Relaxed point defects in Sn3O4F4 (C2/c)

Each is one defect in a periodic cell, named by the atoms that it adds and removes. Nearby atoms may have rearranged, and its site needn't be the most stable one. Unless it was free, the lattice is the bulk crystal's, which may come from another functional.

One F vacancy (F31O32Sn24, charge -1), loosely relaxed in r2SCAN+rVV10:
87
Lattice="-8.3277 2.8508 -5.1544 2.1941 0 -10.3075 0 -11.4033 0" pbc="T T T"
O -5.153 2.253 -14.835
Sn -6.331 -7.518 -14.163
Sn -4.116 0.975 -13.672
Sn -3.712 -4.412 -13.513
F -3.073 -9.204 -12.657
F -3.305 -0.619 -12.555
F -3.224 -6.435 -12.467
O -5.712 -7.955 -12.258
O -5.707 -2.244 -12.277
O -5.506 0.602 -12.172
O -5.503 -5.131 -12.148
Sn -6.922 -3.85 -11.61
Sn -4.643 -6.661 -11.107
Sn -4.699 -0.971 -11.087
O 0.98 -7.956 -11.022
F -1.242 -9.121 -10.653
F -1.223 -3.366 -10.703
F -1.407 -6.267 -10.464
F -1.384 -0.566 -10.505
F -3.641 -2.318 -10.246
F -3.741 -7.984 -10.051
F -3.823 -5.122 -9.919
F -3.828 0.538 -9.937
O -6.278 -3.48 -9.681
O -6.293 2.206 -9.684
O -6.072 -6.307 -9.61
O -6.061 -0.613 -9.582
Sn -0.39 -7.574 -9.52
Sn -0.351 -1.844 -9.534
Sn -7.496 -7.605 -9.011
Sn 1.919 -4.786 -9.038
Sn -5.231 -4.755 -8.496
O 0.473 -3.451 -8.469
Sn -5.226 0.973 -8.499
O 0.456 -9.15 -8.444
O 0.701 -0.586 -8.368
O 0.644 -6.308 -8.336
F -1.782 -8.001 -8.083
F -1.753 -2.288 -8.111
F -1.959 -5.119 -7.916
F -1.922 0.551 -7.92
F -4.236 -3.417 -7.559
F -4.179 -9.178 -7.525
F -4.415 -6.324 -7.409
F -4.395 -0.59 -7.364
O -6.803 -7.94 -7.107
O -6.649 -5.129 -7.057
O -6.835 -2.231 -7.127
Sn -0.924 -9.541 -6.958
Sn -0.906 -3.842 -6.974
O -6.615 0.598 -7.013
Sn 1.373 -0.93 -6.46
Sn -8.045 1.93 -6.43
O -0.097 -7.967 -5.868
Sn -5.77 -6.662 -5.878
O -0.071 -2.254 -5.893
Sn -5.794 -0.995 -5.928
O 0.114 -10.803 -5.763
O 0.152 -5.097 -5.796
F -2.318 -9.151 -5.511
F -2.3 -3.411 -5.536
F -2.49 -0.587 -5.357
F -2.454 -6.286 -5.344
F -4.753 -8.034 -5.006
F -4.812 -5.132 -5.002
F -4.775 -2.258 -4.914
F -4.92 0.542 -4.8
O -7.379 -3.416 -4.582
O -7.18 -0.573 -4.454
Sn -1.476 -7.605 -4.377
O -7.091 -6.228 -4.402
Sn -1.452 -1.866 -4.399
Sn 0.811 -4.787 -3.879
O -0.651 -9.175 -3.286
O -0.638 -3.459 -3.323
O -0.459 -6.317 -3.185
O -0.422 -0.618 -3.192
F -2.857 -2.265 -2.955
F -2.872 -7.994 -2.935
F -3.171 -4.989 -2.765
F -3.031 0.559 -2.755
Sn -2.039 -9.538 -1.783
Sn -2.002 -3.809 -1.813
Sn 0.269 -6.666 -1.271
O -1.173 -2.23 -0.729
O -0.956 -10.769 -0.599
O -1.02 -5.086 -0.642

One F vacancy (F31O32Sn24, atomic moments summing to 0.8 μB), loosely relaxed in r2SCAN+rVV10:
87
Lattice="-8.3277 2.8508 -5.1544 2.1941 0 -10.3075 0 -11.4033 0" pbc="T T T"
O -5.183 -3.456 -14.87
O -5.158 2.246 -14.849
Sn -6.378 -7.574 -14.178
Sn -4.112 0.974 -13.676
Sn -3.988 -4.653 -13.641
F -3.098 -9.165 -12.678
F -3.297 -0.605 -12.554
F -3.248 -6.349 -12.502
O -5.719 -7.943 -12.267
O -5.682 -2.258 -12.292
O -5.478 -5.112 -12.162
O -5.51 0.599 -12.181
Sn -6.94 -3.819 -11.612
Sn -4.645 -6.694 -11.087
Sn -4.688 -0.965 -11.089
O 1.006 -7.964 -11.026
O 1.016 -2.249 -11.029
F -1.224 -9.125 -10.665
F -1.229 -3.391 -10.695
F -1.387 -6.276 -10.503
F -1.39 -0.571 -10.513
F -3.646 -2.336 -10.264
F -3.675 -8 -10.089
F -3.818 -5.142 -9.943
F -3.824 0.544 -9.94
O -6.279 -3.48 -9.69
O -6.275 2.22 -9.694
O -6.057 -6.31 -9.609
O -6.057 -0.609 -9.589
Sn -0.384 -7.575 -9.536
Sn -0.375 -1.859 -9.541
Sn 1.913 -4.766 -9.036
Sn -5.216 -4.739 -8.51
O 0.462 -3.451 -8.462
Sn -5.218 0.975 -8.501
O 0.47 -9.147 -8.449
O 0.669 -6.316 -8.353
O 0.687 -0.604 -8.367
F -1.769 -7.992 -8.093
F -1.769 -2.288 -8.11
F -1.943 -5.132 -7.927
F -1.934 0.565 -7.931
F -4.217 -3.42 -7.558
F -4.199 -9.147 -7.53
F -4.382 -6.297 -7.4
F -4.384 -0.588 -7.37
O -6.808 -7.95 -7.121
O -6.823 -2.244 -7.125
Sn -0.925 -9.539 -6.968
O -6.619 -5.124 -7.042
Sn -0.929 -3.835 -6.97
O -6.611 0.586 -7.02
Sn 1.365 -0.943 -6.456
O -0.083 -7.962 -5.879
Sn -5.753 -6.694 -5.929
O -0.089 -2.254 -5.884
Sn -5.771 -0.999 -5.931
O 0.118 -10.798 -5.776
O 0.154 -5.083 -5.798
F -2.313 -9.137 -5.521
F -2.319 -3.418 -5.527
F -2.507 -0.588 -5.361
F -2.468 -6.274 -5.338
F -4.75 -8.01 -4.976
F -4.868 -5.148 -4.906
F -4.8 -2.284 -4.895
F -4.921 0.548 -4.808
O -7.169 -0.589 -4.457
Sn -1.475 -7.596 -4.392
O -7.108 -6.27 -4.422
Sn -1.481 -1.868 -4.393
Sn 0.823 -10.461 -3.871
Sn 0.813 -4.769 -3.877
O -0.637 -9.16 -3.295
O -0.649 -3.462 -3.315
O -0.459 -6.307 -3.196
O -0.424 -0.621 -3.203
F -2.86 -7.979 -2.936
F -2.865 -2.262 -2.937
F -3.036 0.574 -2.778
F -3.238 -4.955 -2.748
Sn -2.033 -9.537 -1.802
Sn -2.012 -3.823 -1.81
Sn 0.27 -6.665 -1.297
Sn 0.274 -0.945 -1.291
O -0.958 -10.781 -0.62
O -0.993 -5.096 -0.641

One F vacancy (F71O72Sn54, charge +1), relaxed in r2SCAN+rVV10:
197
Lattice="-10.5218 -8.5525 5.1531 10.5218 -8.5525 -5.1531 7.2307 -8.5525 10.3081" pbc="T T T"
O 8.978 -9.195 -3.175
F 6.545 -10.842 -2.923
F 6.396 -7.975 -2.76
O 11.149 -10.797 -1.852
Sn 7.387 -12.381 -1.785
Sn 7.395 -6.675 -1.79
Sn 9.69 -9.508 -1.268
Sn 2.581 -15.27 -0.815
Sn 11.997 -12.377 -0.766
Sn 2.581 -9.535 -0.763
Sn 2.578 -3.832 -0.765
O 8.231 -10.803 -0.697
O 8.449 -13.635 -0.603
O 8.459 -7.932 -0.614
F 5.999 -11.967 -0.34
F 6.015 -6.264 -0.347
F 5.818 -14.808 -0.15
F 5.828 -9.126 -0.179
F 3.582 -5.128 0.206
F 3.54 -10.829 0.273
F 3.357 -13.682 0.431
F 3.41 -7.986 0.367
O 1.007 -12.004 0.642
O 0.961 -6.318 0.629
O 1.13 -14.936 0.662
O 10.602 -11.994 0.722
O 1.178 -9.15 0.723
O 1.179 -3.452 0.722
Sn 6.834 -10.42 0.792
Sn -0.336 -16.219 1.28
Sn 9.152 -13.301 1.3
Sn -0.289 -10.422 1.304
Sn -0.282 -4.751 1.293
Sn 1.852 -13.409 1.732
Sn 2.025 -7.566 1.806
O -1.719 -14.849 1.874
O 7.693 -11.997 1.869
O -1.741 -9.138 1.884
O -1.743 -3.455 1.872
O 7.886 -14.846 1.982
O -1.489 -12.023 1.955
O 7.906 -9.169 1.966
O -1.523 -6.314 1.964
F 5.461 -16.516 2.244
F -3.953 -13.678 2.228
F 5.452 -10.836 2.243
F -3.972 -7.97 2.223
F 5.174 -13.563 2.419
F -4.121 -10.826 2.399
F 5.288 -7.981 2.393
F -4.138 -5.13 2.402
F 3.006 -17.65 2.763
F 12.465 -14.817 2.783
F 3.028 -6.279 2.786
F 12.291 -11.969 2.943
F 2.845 -9.142 2.93
F 2.859 -3.41 2.943
F 2.871 -14.693 2.952
O 0.411 -16.469 3.191
O 9.844 -13.639 3.206
O 0.472 -10.814 3.181
O 0.41 -5.081 3.205
O 10.059 -16.508 3.298
O 0.653 -13.619 3.324
O 10.059 -10.806 3.298
O 0.62 -7.951 3.293
Sn 6.298 -18.08 3.365
Sn 15.724 -15.235 3.351
Sn 6.339 -12.384 3.369
Sn -3.148 -9.506 3.367
Sn 6.295 -6.683 3.357
Sn 8.607 -15.206 3.879
Sn -0.85 -12.317 3.88
Sn 8.608 -9.502 3.872
Sn -0.835 -6.64 3.873
Sn 10.91 -18.082 4.388
Sn 1.471 -15.26 4.41
O -2.278 -13.643 4.446
Sn 10.909 -12.382 4.388
Sn 1.458 -9.501 4.394
O 7.361 -19.339 4.542
O 7.152 -16.511 4.453
O 16.76 -16.516 4.524
O 7.364 -13.648 4.55
O -2.054 -10.751 4.538
O 7.153 -10.804 4.453
O -2.294 -7.939 4.453
O 7.358 -7.941 4.535
F 4.916 -17.672 4.809
F 14.351 -14.825 4.806
F 4.907 -11.971 4.773
F -4.526 -9.102 4.815
F 4.915 -6.276 4.807
F 4.745 -20.527 4.97
F 14.164 -17.687 4.972
F 4.758 -14.832 4.954
F -4.671 -11.964 4.97
F 4.73 -9.144 4.961
F 2.49 -10.893 5.2
F 2.51 -16.545 5.348
F 11.916 -13.679 5.355
F -6.949 -7.967 5.371
F 2.478 -5.127 5.353
F 2.313 -19.382 5.519
F 11.742 -16.536 5.521
F 2.309 -13.699 5.508
F -7.116 -10.827 5.518
F 2.317 -7.985 5.525
O -0.123 -17.707 5.78
O 9.299 -14.87 5.785
O -0.133 -12.007 5.775
O -9.582 -9.19 5.771
O -0.138 -6.319 5.783
O 9.517 -17.702 5.879
Sn 5.758 -16.124 5.939
O 0.077 -14.846 5.867
Sn -3.681 -13.269 5.943
O 9.511 -12.002 5.874
Sn 5.747 -10.43 5.932
O 0.085 -9.146 5.885
Sn -3.679 -7.558 5.949
Sn 8.058 -18.999 6.446
Sn -1.383 -16.155 6.45
Sn 8.061 -13.307 6.458
Sn -1.378 -10.442 6.462
Sn 0.933 -18.974 6.966
O 6.603 -17.703 7.031
Sn 10.358 -16.125 6.968
O -2.831 -14.847 7.022
Sn 0.921 -13.268 6.961
O 6.59 -12.009 7.015
Sn -8.503 -10.424 6.961
O -2.832 -9.139 7.028
Sn 0.931 -7.558 6.973
O 6.816 -20.569 7.111
O 6.817 -14.872 7.123
O -2.613 -12.011 7.117
O 6.805 -9.172 7.109
F 4.373 -22.232 7.386
F 4.374 -16.536 7.383
F -5.062 -13.681 7.386
F 4.355 -10.85 7.363
F 4.191 -13.692 7.532
F -5.235 -10.817 7.545
F 4.195 -7.979 7.54
F 4.209 -19.386 7.556
F 1.939 -17.672 7.926
F 11.365 -14.829 7.935
F 1.938 -11.959 7.897
F 11.347 -20.531 7.952
F 11.193 -17.683 8.104
F 1.76 -14.817 8.084
F 11.191 -11.969 8.099
F 1.766 -9.119 8.088
O 8.748 -19.347 8.364
O -0.681 -16.484 8.353
O 8.748 -13.643 8.364
O -0.678 -10.786 8.36
O 8.957 -10.814 8.449
O 8.975 -22.211 8.469
Sn 5.209 -18.083 8.518
O 8.965 -16.513 8.457
O -0.467 -13.653 8.45
Sn 5.196 -12.399 8.503
Sn 7.502 -20.906 9.007
Sn 7.507 -15.208 9.029
Sn -1.924 -12.351 9.027
Sn 7.489 -9.526 9.012
Sn 0.38 -15.231 9.536
O 6.064 -22.21 9.608
O 6.052 -16.514 9.612
O -3.376 -13.659 9.599
O 6.032 -10.821 9.596
O 6.283 -19.348 9.707
O 6.259 -13.646 9.694
F 3.804 -11.992 9.945
F 3.824 -17.677 9.964
F 3.66 -20.52 10.126
F 3.64 -14.823 10.114
F 1.384 -16.528 10.503
F 1.384 -10.838 10.504
F 1.218 -19.384 10.674
F 1.216 -13.681 10.668
O -1.227 -17.718 10.932
O -1.23 -12.017 10.935
O -1.011 -14.851 11.036
Sn 4.655 -21.828 11.087
Sn 4.645 -16.115 11.087
Sn -4.773 -13.275 11.083
Sn 4.63 -10.451 11.084
Sn -2.477 -16.159 11.591
Sn -0.169 -18.978 12.115
Sn -0.164 -13.266 12.11
O -3.92 -14.846 12.178
F 0.83 -17.674 13.087
F 0.686 -14.816 13.249
O -1.789 -16.509 13.497
